Relaxed point defects in Li2Se (Fm-3m)

Each is one defect in a periodic cell, named by the atoms that it adds and removes. Nearby atoms may have rearranged, and its site needn't be the most stable one. Unless it was free, the lattice is the bulk crystal's, which may come from another functional.

One interstitial H atom (HLi32Se16, charge +1), loosely relaxed in r2SCAN:
49
Lattice="-5.9846 5.9846 -5.9846 5.9846 5.9846 -5.9846 -5.9846 -5.9846 -5.9846" pbc="T T T"
H -5.935 6.004 -16.525
Li -7.453 1.497 -13.462
Li -4.512 1.497 -13.461
Li -10.351 1.614 -13.512
Li -1.617 1.622 -13.514
Li -7.462 4.506 -13.46
Li -4.504 4.506 -13.456
Li -1.494 4.513 -13.461
Li -1.495 7.456 -13.46
Li -1.622 10.345 -13.517
Se -8.943 3.024 -11.97
Se -3.022 3.024 -11.969
Se -5.983 5.984 -11.968
Se -3.022 8.946 -11.968
Li -7.444 1.499 -10.481
Li -4.517 1.499 -10.477
Li -7.461 4.507 -10.471
Li -4.504 4.506 -10.471
Li -1.497 4.52 -10.478
Li -4.504 7.464 -10.47
Li -1.497 7.451 -10.479
Li -1.64 1.639 -10.409
Li -10.314 1.654 -10.398
Se -8.986 0 -9.003
Se -2.98 0 -9.003
Se 0.003 2.983 -9.003
Se -2.999 5.985 -8.95
Se 0.003 8.987 -9.003
Se -5.983 -3.002 -8.95
Se -5.983 3.003 -8.949
Se 3.006 5.985 -8.948
Li -4.486 -1.471 -7.477
Li -4.486 1.472 -7.478
Li -1.478 1.479 -7.473
Li 1.48 1.479 -7.471
Li -4.364 4.37 -7.527
Li -1.469 4.488 -7.478
Li 1.472 4.488 -7.475
Se -5.982 0.001 -5.986
Se -2.959 2.962 -5.984
Se -5.983 5.985 -6.048
Se 0.002 5.985 -5.986
Li -4.484 -1.462 -4.496
Li -4.484 1.465 -4.493
Li -1.476 1.479 -4.488
Li -1.461 4.486 -4.494
Li 1.467 4.486 -4.494
Li -4.337 4.338 -4.42
Li 4.349 4.349 -4.426

One interstitial H atom (HLi72Se36, charge -1), relaxed in r2SCAN:
109
Lattice="0 -5.9846 11.9692 11.9692 0 5.9846 -5.9846 11.9692 0" pbc="T T T"
Li 1.498 1.495 1.488
Li -1.492 4.495 1.493
Li -1.491 7.48 1.495
Li -4.489 10.476 1.495
Se 2.992 0.006 2.996
Se 0.007 2.991 2.983
Se -2.99 5.986 2.991
Se 2.985 5.981 2.994
Se 0.014 8.976 2.997
Li 1.486 -1.483 4.498
Li -1.49 1.494 4.488
Li 1.491 1.496 4.495
Li 4.485 1.502 4.485
Li 7.484 1.504 4.488
Li -1.493 4.492 4.487
Li 1.49 4.489 4.49
Li 4.495 4.498 4.49
Li -4.489 7.475 4.493
Li -1.491 7.474 4.491
Li 1.489 7.471 4.502
Li 4.49 7.478 4.493
Li -1.496 10.473 4.484
Li 1.503 10.472 4.488
Se -0.018 0.016 6.003
Se 5.986 0.001 5.986
Se 2.996 2.996 5.981
Se 8.98 2.989 5.998
Se -0.016 5.966 6.001
Se 6.004 6.005 5.969
Se -2.992 8.981 5.973
Se 2.989 8.975 5.992
Li 1.491 -1.493 7.478
Li 4.489 -1.502 7.484
Li 7.487 -1.5 7.487
Li 1.492 1.492 7.478
Li 4.484 1.499 7.484
Li 7.484 1.498 7.489
Li 10.486 1.484 7.473
Li 1.496 4.492 7.48
Li 4.499 4.5 7.468
Li 7.478 4.497 7.48
Li -4.488 7.476 7.48
Li -1.49 7.48 7.477
Li 1.492 7.473 7.482
Li 4.499 7.48 7.481
Li 7.483 7.481 7.477
Li 4.497 10.473 7.477
Li -1.631 1.629 7.612
Li -1.622 4.359 7.606
Se 0.003 -2.993 8.978
Se 5.992 -2.987 8.982
Se 2.997 -0.011 8.979
Se 8.981 -0.005 8.974
H -3.016 2.981 8.954
Se 0.109 2.991 8.978
Se 5.973 2.994 8.974
Se 3.002 5.989 8.978
Se -2.986 6.096 8.977
Se 5.983 8.979 8.986
Li -1.619 1.617 10.349
Li -4.361 4.362 10.347
Li -1.616 4.369 10.351
Li 1.498 -4.488 10.474
Li -1.491 -1.496 10.477
Li 1.492 -1.493 10.476
Li 4.504 -1.485 10.486
Li 7.482 -1.49 10.483
Li 10.476 -1.493 10.482
Li 1.496 1.495 10.477
Li 4.493 1.492 10.482
Li 7.478 1.494 10.478
Li 1.497 4.489 10.475
Li 4.495 4.492 10.481
Li 7.48 4.492 10.475
Li -1.491 7.483 10.478
Li 1.498 7.475 10.476
Li 4.501 7.472 10.484
Se 8.978 2.994 11.851
Se 2.996 -2.983 11.975
Se 8.978 -2.999 11.966
Se -0.014 0.017 11.953
Se 6.004 0.02 11.991
Se 2.994 2.993 11.97
Se -5.963 5.969 11.952
Se -0.013 5.969 11.952
Se 6.005 5.967 11.988
Se -2.985 2.995 12.078
Li 4.491 -4.491 13.46
Li 7.471 -4.495 13.456
Li 1.489 -1.487 13.457
Li 4.493 -1.487 13.465
Li 7.48 -1.493 13.464
Li 10.476 -1.496 13.466
Li 1.495 1.494 13.46
Li 4.492 1.497 13.465
Li -1.489 4.493 13.464
Li 1.497 4.494 13.46
Li 4.492 4.492 13.464
Li 4.498 7.478 13.463
Li 7.624 1.639 13.609
Li 7.622 4.348 13.606
Se 5.98 -2.994 14.96
Se 8.979 -0.116 14.967
Se 5.866 2.997 14.965
Se 2.99 5.999 14.962
Li 7.616 1.634 16.322
Li 10.482 -4.491 16.462
Li 7.478 -1.493 16.464
Li 4.49 4.495 16.463

One interstitial H atom (HLi72Se36, atomic moments summing to 0.5 μB), loosely relaxed in r2SCAN:
109
Lattice="0 -5.9846 11.9692 11.9692 0 5.9846 -5.9846 11.9692 0" pbc="T T T"
Li 1.475 1.475 1.534
Li -1.496 4.491 1.502
Li -1.497 7.483 1.504
Li -4.51 10.494 1.534
H -0.004 -0.002 2.181
Se 3.019 0.001 3.003
Se 0.002 3.019 3.004
Se -2.991 5.984 2.997
Se 2.996 5.989 2.999
Se 0.005 8.975 2.998
Li 1.492 -1.493 4.485
Li -1.493 1.492 4.485
Li 1.493 1.493 4.486
Li 4.495 1.5 4.498
Li 7.476 1.495 4.495
Li -1.498 4.497 4.498
Li 1.5 4.497 4.498
Li 4.49 4.488 4.492
Li -4.485 7.474 4.495
Li -1.493 7.481 4.491
Li 1.5 7.484 4.495
Li 4.491 7.474 4.496
Li -1.489 10.47 4.497
Li 1.492 10.474 4.496
Se -0.001 0 5.99
Se 5.984 0 5.992
Se -2.994 2.992 5.988
Se 2.993 2.993 5.989
Se 8.982 2.988 5.992
Se 0.003 5.991 5.993
Se 5.987 5.978 5.988
Se -2.991 8.975 5.988
Se 2.998 8.981 5.994
Li 1.498 -1.494 7.479
Li 4.487 -1.496 7.486
Li 7.477 -1.497 7.488
Li -1.496 1.496 7.482
Li 1.495 1.496 7.482
Li 4.487 1.496 7.486
Li 7.478 1.496 7.488
Li 10.494 1.475 7.519
Li -1.493 4.487 7.482
Li 1.495 4.488 7.486
Li 4.487 4.487 7.485
Li 7.482 4.486 7.488
Li -4.489 7.48 7.476
Li -1.495 7.483 7.484
Li 1.497 7.483 7.489
Li 4.489 7.476 7.487
Li 7.481 7.477 7.486
Li 4.509 10.494 7.52
Se 0 -2.987 8.975
Se 5.978 -2.995 8.983
Se 2.99 -0.002 8.982
Se 8.949 -0.001 8.99
Se -0.003 2.992 8.98
Se 5.98 2.993 8.981
Se -2.988 5.984 8.975
Se 2.988 5.981 8.98
Se 5.984 8.95 8.988
Li 1.528 -4.456 10.443
Li -4.456 4.456 10.443
Li -1.495 -1.488 10.478
Li 1.493 -1.489 10.479
Li 4.483 -1.498 10.48
Li 7.47 -1.501 10.483
Li 10.477 -1.492 10.47
Li -1.499 1.5 10.477
Li 1.494 1.497 10.475
Li 4.485 1.493 10.476
Li 7.471 1.498 10.483
Li -1.49 4.489 10.479
Li 1.495 4.486 10.476
Li 4.487 4.487 10.475
Li 7.48 4.486 10.473
Li -1.492 7.479 10.48
Li 1.496 7.48 10.475
Li 4.483 7.472 10.479
Se 2.986 -2.996 11.979
Se 8.975 -2.994 11.972
Se -0.002 0.006 11.972
Se 5.977 -0.003 11.977
Se -2.996 2.997 11.977
Se 2.991 2.991 11.972
Se 0.003 5.984 11.971
Se 5.984 5.98 11.974
Li 4.492 -4.488 13.471
Li 7.479 -4.488 13.467
Li 1.496 -1.491 13.472
Li 4.486 -1.498 13.474
Li 7.481 -1.495 13.47
Li 10.471 -1.494 13.464
Li 1.496 1.496 13.47
Li 4.486 1.495 13.469
Li 7.481 1.492 13.468
Li -1.493 4.488 13.471
Li 1.495 4.487 13.467
Li 4.488 4.486 13.462
Li 7.481 4.487 13.462
Li 4.489 7.481 13.461
Se 5.99 -2.99 14.966
Se 8.977 0.001 14.966
Se 5.985 2.986 14.961
Se 2.988 5.984 14.961
Li 10.442 -4.456 16.428
Li 4.458 4.457 16.429
Li 7.484 -1.499 16.463
Li 7.481 1.489 16.464
Se 5.984 5.985 17.828
